Relaxed structures from a DFT study of an O vacancy near the interface of amorphous Al2O3 on ZnO(11-20)

They can include metastable forms and reference structures, such as a clean host or a free molecule. Learned potentials proposed many of the starting structures, and made any amorphous part.

A reaction's end (Al50HO138Zn64, charge +1), relaxed in HSE06:
253
Lattice="11.2082 0 0 0 10.4233 0 0 0 24.4161" pbc="T T T"
Zn 7.531 2.712 0.252
O 3.931 7.177 0.504
O 9.674 1.758 0.56
Zn 3.828 5.173 0.608
O 7.555 10.058 0.59
Zn 9.55 10.22 0.574
O 1.857 4.637 0.732
O 7.559 4.612 0.708
O 3.776 2.096 0.835
Zn 1.856 2.638 0.776
O 9.47 7.297 0.815
Zn 1.977 7.924 0.761
Zn 7.627 7.939 0.818
O 1.992 9.825 0.799
Zn 3.735 0.085 0.931
Zn 9.313 5.265 0.913
O 6.715 2.09 2.201
Zn 10.342 2.533 2.249
Zn 6.722 0.136 2.307
O 4.725 4.66 2.28
Zn 6.64 5.207 2.257
Zn 4.824 7.816 2.258
O 4.866 9.808 2.333
O 10.375 9.787 2.331
Zn 1.029 10.412 2.347
O 1.036 1.981 2.373
Zn 4.873 2.691 2.392
O 10.401 4.535 2.356
O 1.115 7.193 2.422
O 6.68 7.211 2.354
Zn 10.468 7.829 2.42
Zn 1.031 5.238 2.455
O 3.901 1.975 3.948
O 9.476 1.97 3.926
Zn 7.612 2.627 3.862
O 7.583 4.603 3.926
O 3.907 7.214 3.911
O 7.608 9.798 3.907
Zn 2.02 2.578 3.976
O 2.016 4.562 3.996
Zn 3.87 5.234 3.953
Zn 9.459 5.175 3.988
O 9.487 7.161 3.997
Zn 2.039 7.84 4.019
Zn 7.616 7.81 3.972
O 2.021 9.814 3.982
Zn 3.9 10.41 3.963
Zn 9.477 10.412 3.959
O 6.712 1.963 5.521
Zn 10.428 2.566 5.545
O 1.094 1.955 5.604
Zn 4.842 2.588 5.566
O 10.428 4.548 5.589
O 4.813 4.573 5.562
Zn 1.087 5.178 5.622
Zn 6.688 5.193 5.556
O 1.101 7.161 5.626
O 6.7 7.174 5.606
Zn 4.833 7.795 5.56
Zn 10.433 7.781 5.605
O 4.838 9.773 5.568
O 10.422 9.765 5.582
Zn 1.083 10.398 5.601
Zn 6.708 10.402 5.553
Zn 7.657 2.552 7.141
O 3.918 1.942 7.186
O 9.528 1.922 7.193
Zn 2.045 2.559 7.217
O 2.032 4.541 7.235
O 7.638 4.535 7.161
Zn 9.511 5.149 7.221
Zn 3.898 5.17 7.197
O 9.513 7.133 7.237
O 3.912 7.152 7.198
Zn 2.038 7.772 7.241
Zn 7.645 7.771 7.22
O 7.645 9.749 7.173
O 2.029 9.753 7.213
Zn 3.9 10.382 7.179
Zn 9.514 10.362 7.227
O 6.751 1.906 8.785
Zn 10.48 2.521 8.799
Zn 4.887 2.551 8.781
O 4.84 4.535 8.823
O 10.455 4.504 8.841
Zn 6.711 5.153 8.767
Zn 10.46 7.734 8.84
Zn 4.862 7.761 8.809
O 4.853 9.736 8.781
Zn 6.727 10.346 8.807
Zn 1.1 10.364 8.834
O 1.148 1.926 8.87
Zn 1.118 5.128 8.873
O 1.125 7.116 8.887
O 6.735 7.134 8.881
O 10.443 9.714 8.865
O 7.653 4.483 10.348
O 3.996 1.927 10.415
O 9.592 1.854 10.449
Zn 7.72 2.499 10.368
Zn 3.915 5.127 10.447
O 2.041 9.71 10.423
O 7.673 9.698 10.414
Zn 3.901 10.363 10.374
Zn 2.124 2.526 10.479
O 2.044 4.521 10.507
Zn 9.529 5.055 10.479
O 3.979 7.107 10.457
O 9.534 7.058 10.484
Zn 2.113 7.744 10.457
Zn 7.676 7.734 10.489
Zn 9.551 10.287 10.531
O 4.906 9.704 11.939
Zn 10.649 2.395 12.008
Zn 6.786 5.063 12.011
Zn 10.495 7.674 12.035
O 6.809 1.865 12.061
Zn 4.883 2.481 12.087
O 10.507 4.38 12.094
O 4.889 4.513 12.128
Zn 4.876 7.714 12.11
Zn 6.786 10.233 12.117
O 1.311 1.799 12.155
Zn 1.162 5.083 12.221
O 1.2 7.141 12.202
O 10.501 9.636 12.215
Zn 1.208 10.249 12.159
O 6.786 7.039 12.304
O 8.043 4.205 13.18
O 8.086 9.231 13.226
O 2.64 9.385 13.256
O 3.725 1.589 13.395
O 9.297 1.559 13.414
Al 7.765 2.506 13.44
O 2.459 4.178 13.439
O 3.701 6.78 13.43
O 9.426 6.654 13.546
Al 4.135 10.298 13.517
Al 3.996 5.035 13.628
Al 2.206 7.734 13.589
Al 9.724 4.803 13.701
Al 7.844 7.554 13.672
Al 2.179 2.39 13.774
Al 9.537 10.07 13.847
O 0.565 2.858 14.372
O 0.218 5.508 14.358
O 5.562 9.995 14.422
O 11.057 0.242 14.605
O 6.763 2.019 14.795
Al 10.391 1.938 14.869
O 4.932 4.272 14.908
H 9.845 8.492 14.925
Al 10.807 7.066 14.952
O 1.094 8.094 14.967
O 9.521 3.674 15.112
Al 1.307 4.366 15.274
Al 6.797 0.279 15.371
O 7.467 7.232 15.367
O 8.563 0.024 15.487
O 2.391 0.331 15.724
Al 0.949 9.816 15.688
O 2.523 2.974 15.761
O 2.751 5.547 15.752
Al 6.104 3.191 15.942
Al 3.761 4.154 16.299
O 4.919 7.706 16.322
O 6.878 4.789 16.395
Al 6.178 6.433 16.511
O 10.179 1.805 16.635
O 10.193 6.622 16.566
Al 8.649 7.442 16.707
Al 3.126 1.492 16.848
Al 10.065 3.557 16.789
O 0.403 4.402 16.861
O 4.628 2.698 16.954
Al 3.429 6.762 16.997
O 6.33 10.403 17.038
Al 9.461 0.154 17.073
O 11.113 9.736 17.191
O 7.217 2.548 17.316
O 4.621 5.428 17.475
Al 5.007 9.127 17.614
O 1.731 6.885 17.718
O 8.786 8.866 17.724
O 3.923 0.075 17.846
Al 7.471 4.184 17.917
Al 0.21 5.942 17.94
O 7.312 6.874 17.875
O 9.198 4.359 18.122
Al 6.987 1.113 18.273
O 2.15 1.632 18.43
O 3.902 7.897 18.446
O 8.673 0.724 18.631
O 2.809 4.198 18.829
Al 11.093 9.041 18.834
Al 7.605 8.294 18.942
Al 4.538 4.499 19.029
Al 1.341 3.089 19.103
O 10.661 7.308 19.078
Al 2.817 0.167 19.193
O 6.291 4.133 19.225
Al 2.368 7.693 19.16
O 6.129 9.222 19.171
O 1.624 9.27 19.301
O 10.888 2.407 19.39
O 0.388 4.772 19.361
Al 9.987 3.963 19.742
O 6.28 1.481 19.955
Al 9.693 1.274 20.076
O 10.392 9.956 20.183
O 8.641 2.795 20.271
O 2.178 6.66 20.481
O 8.151 7.776 20.51
Al 5.678 10.301 20.515
Al 6.976 3.119 20.562
Al 9.793 6.975 20.624
Al 2.365 4.841 20.675
O 3.885 10.338 20.664
O 4.221 4.756 20.761
O 1.809 3.084 20.859
O 9.466 5.248 20.878
O 11.029 7.629 21.744
O 6.873 4.394 21.8
O 6.628 9.662 21.853
Al 10.873 9.956 21.946
O 1.37 0.2 22.021
O 10.122 1.191 21.951
Al 5.288 5.095 22.109
O 5.45 6.855 22.144
Al 1.596 7.111 22.139
Al 7.09 7.796 22.133
Al 1.654 2.002 22.189
O 1.849 5.295 22.359
Al 3.113 10.132 22.35
Al 8.658 4.957 22.491
O 2.921 8.293 22.523
O 3.294 1.594 22.72
O 8.469 6.794 22.769
O 8.777 3.311 23.074
Al 10.114 2.287 23.349
Al 4.565 7.938 23.403
O 10.166 9.233 23.416
O 0.667 2.794 23.466
O 4.622 4.176 23.488
Al 10.222 7.374 23.532
O 6.12 1.58 23.622
O 10.301 5.328 23.566
O 4.506 9.822 23.566
Al 6.352 10.168 23.619
Al 4.552 2.402 23.67
Al 0.843 5.095 23.752
O 6.376 8.255 23.81
O 0.865 7 23.894

A reaction's end (Al50HO138Zn64, charge +1), relaxed in HSE06:
253
Lattice="11.2082 0 0 0 10.4233 0 0 0 24.4161" pbc="T T T"
Zn 7.537 2.716 0.258
O 3.918 7.182 0.501
O 9.652 1.778 0.553
O 7.564 4.66 0.601
Zn 3.809 5.183 0.626
O 7.553 10.081 0.571
Zn 9.543 10.24 0.575
O 1.849 4.641 0.732
O 1.987 9.844 0.715
O 3.78 2.096 0.837
Zn 1.868 2.651 0.78
O 9.462 7.316 0.818
Zn 1.977 7.935 0.762
Zn 7.626 7.979 0.838
Zn 3.726 0.092 0.948
Zn 9.307 5.296 0.956
O 6.735 2.111 2.147
Zn 10.357 2.538 2.239
Zn 6.655 5.209 2.204
Zn 6.727 0.155 2.299
O 1.041 1.973 2.35
O 10.411 4.536 2.341
O 4.745 4.662 2.258
O 6.686 7.206 2.336
Zn 4.834 7.815 2.261
O 4.883 9.806 2.304
O 10.393 9.79 2.29
Zn 1.044 10.409 2.303
Zn 4.889 2.699 2.387
O 1.125 7.198 2.401
Zn 10.482 7.839 2.423
Zn 1.036 5.247 2.467
Zn 7.626 2.627 3.836
O 3.922 1.962 3.92
O 9.48 1.961 3.887
Zn 2.044 2.567 3.949
O 7.593 4.599 3.87
Zn 3.892 5.224 3.946
O 3.922 7.2 3.893
O 2.049 9.802 3.913
O 7.625 9.789 3.861
Zn 9.489 10.408 3.92
O 2.041 4.547 3.97
Zn 9.467 5.169 3.986
O 9.496 7.148 3.968
Zn 2.061 7.832 4.005
Zn 7.629 7.8 3.958
Zn 3.923 10.4 3.95
O 6.729 1.943 5.476
Zn 10.45 2.55 5.499
Zn 4.863 2.57 5.545
O 4.837 4.551 5.538
Zn 6.709 5.172 5.526
Zn 4.855 7.771 5.548
O 4.872 9.747 5.529
O 10.459 9.737 5.501
Zn 1.114 10.375 5.542
Zn 6.734 10.383 5.521
O 1.111 1.93 5.555
O 10.452 4.527 5.558
Zn 1.112 5.156 5.605
O 1.122 7.135 5.591
O 6.72 7.15 5.576
Zn 10.457 7.757 5.576
O 9.54 1.896 7.131
Zn 7.672 2.529 7.1
O 7.657 4.509 7.136
O 2.078 9.718 7.135
O 7.68 9.722 7.132
Zn 9.545 10.341 7.125
Zn 3.943 10.351 7.145
O 3.94 1.91 7.159
Zn 2.072 2.533 7.155
O 2.061 4.51 7.21
Zn 3.928 5.143 7.181
Zn 9.529 5.123 7.188
O 3.941 7.121 7.185
O 9.535 7.101 7.198
Zn 2.069 7.74 7.201
Zn 7.67 7.743 7.186
Zn 4.914 2.532 8.737
Zn 10.5 2.515 8.706
Zn 6.736 5.13 8.743
O 4.91 9.698 8.744
O 10.504 9.674 8.741
Zn 1.157 10.332 8.74
O 1.159 1.891 8.81
O 6.771 1.877 8.756
O 4.866 4.508 8.82
O 10.48 4.487 8.825
Zn 1.148 5.107 8.838
Zn 4.899 7.723 8.787
Zn 10.493 7.693 8.783
Zn 6.768 10.322 8.755
O 1.158 7.087 8.862
O 6.771 7.108 8.861
Zn 2.18 2.533 10.334
Zn 7.701 2.506 10.328
O 2.142 9.668 10.325
Zn 3.997 10.341 10.322
Zn 9.558 10.316 10.282
O 4.034 1.904 10.403
O 9.577 1.864 10.379
O 7.653 4.482 10.376
Zn 3.965 5.111 10.438
Zn 9.532 5.058 10.425
Zn 2.182 7.699 10.39
Zn 7.704 7.719 10.444
O 7.704 9.69 10.428
O 2.08 4.508 10.505
O 9.556 7.049 10.479
O 4.043 7.087 10.483
Zn 10.67 2.479 11.821
Zn 10.589 7.677 11.933
O 1.292 1.817 12.043
Zn 6.793 5.097 12.009
O 4.939 9.691 11.97
O 10.606 9.686 11.979
Zn 1.331 10.262 11.967
O 6.818 1.871 12.09
Zn 4.892 2.503 12.052
O 10.509 4.412 12.117
Zn 4.918 7.68 12.131
Zn 6.813 10.239 12.075
O 4.897 4.522 12.195
Zn 1.205 5.075 12.18
O 1.233 7.119 12.215
O 6.844 7.059 12.41
O 8.05 4.264 13.251
O 2.604 9.421 13.272
O 3.702 1.59 13.374
O 9.29 1.592 13.393
Al 7.746 2.555 13.444
O 8.223 9.257 13.351
Al 9.666 10.236 13.356
O 2.456 4.145 13.496
O 3.696 6.791 13.495
Al 4.122 10.304 13.481
Al 2.137 2.371 13.562
Al 2.209 7.758 13.574
Al 9.747 4.767 13.73
Al 3.987 5.036 13.682
Al 7.901 7.562 13.739
O 9.553 6.774 13.751
O 0.64 2.681 14.441
O 0.252 5.338 14.395
O 5.471 10.028 14.505
O 10.835 0.079 14.638
O 6.762 2.091 14.836
Al 10.378 1.889 14.883
O 0.988 8.088 14.93
O 4.906 4.303 14.996
Al 10.933 6.859 14.989
O 9.561 3.609 15.132
Al 1.333 4.234 15.356
Al 6.563 0.436 15.478
O 7.535 7.332 15.473
H 8.261 9.453 15.473
Al 0.847 9.787 15.719
O 8.336 10.392 15.684
O 2.245 0.324 15.808
O 2.727 5.536 15.821
O 2.489 2.991 16.009
Al 6.101 3.27 15.989
Al 3.748 4.151 16.413
O 6.909 4.848 16.42
O 4.915 7.731 16.373
O 10.082 1.724 16.639
Al 6.141 6.453 16.578
O 10.222 6.681 16.571
Al 10.021 3.49 16.849
Al 3.033 1.478 16.911
O 0.345 4.371 16.911
Al 8.635 7.301 16.889
O 4.674 2.699 17.015
Al 3.405 6.757 17.037
O 6.199 0.095 17.143
Al 9.407 0.124 17.219
O 11.024 9.674 17.233
O 7.262 2.612 17.346
O 4.632 5.449 17.532
Al 4.942 9.15 17.677
O 1.691 6.891 17.753
O 8.694 8.828 17.757
O 3.817 0.054 17.88
Al 7.458 4.256 17.98
Al 0.203 5.911 18.008
O 7.278 6.798 17.991
O 9.195 4.414 18.143
Al 6.932 1.213 18.339
O 2.094 1.618 18.508
O 3.871 7.881 18.477
O 8.593 0.708 18.707
O 2.801 4.198 18.839
Al 11.075 8.993 18.892
Al 7.53 8.295 19.007
Al 1.314 3.096 19.13
Al 4.525 4.499 19.082
O 10.581 7.271 19.104
Al 2.349 7.683 19.201
O 6.059 9.211 19.209
Al 2.76 0.163 19.265
O 6.276 4.14 19.275
O 1.587 9.245 19.344
O 10.834 2.421 19.356
O 0.38 4.768 19.419
Al 9.959 3.977 19.784
O 6.231 1.513 20.01
Al 9.665 1.285 20.116
O 10.361 9.959 20.183
O 8.607 2.805 20.265
O 2.153 6.647 20.506
O 8.114 7.791 20.545
Al 6.96 3.14 20.638
Al 5.642 10.315 20.557
Al 2.338 4.836 20.716
Al 9.735 6.971 20.7
O 3.854 10.335 20.697
O 4.193 4.758 20.799
O 1.777 3.084 20.876
O 9.431 5.242 20.918
O 11.021 7.658 21.741
O 6.852 4.431 21.842
O 10.12 1.196 21.943
O 6.625 9.674 21.861
O 1.352 0.203 22.008
Al 10.862 9.949 21.95
Al 5.263 5.115 22.147
Al 1.635 2.002 22.208
O 5.433 6.873 22.15
Al 1.575 7.112 22.167
Al 7.074 7.811 22.166
O 1.821 5.295 22.382
Al 3.084 10.133 22.397
O 2.9 8.294 22.533
Al 8.634 4.962 22.569
O 3.271 1.597 22.734
O 8.49 6.825 22.758
O 8.751 3.279 23.025
Al 10.102 2.293 23.349
Al 4.553 7.95 23.418
O 10.151 9.249 23.416
O 0.647 2.8 23.469
O 4.594 4.181 23.499
O 6.107 1.593 23.585
O 10.274 5.317 23.582
Al 10.21 7.398 23.556
O 4.501 9.826 23.563
Al 6.341 10.186 23.622
Al 4.54 2.408 23.674
Al 0.814 5.093 23.775
O 6.368 8.263 23.821
O 0.837 7.004 23.901
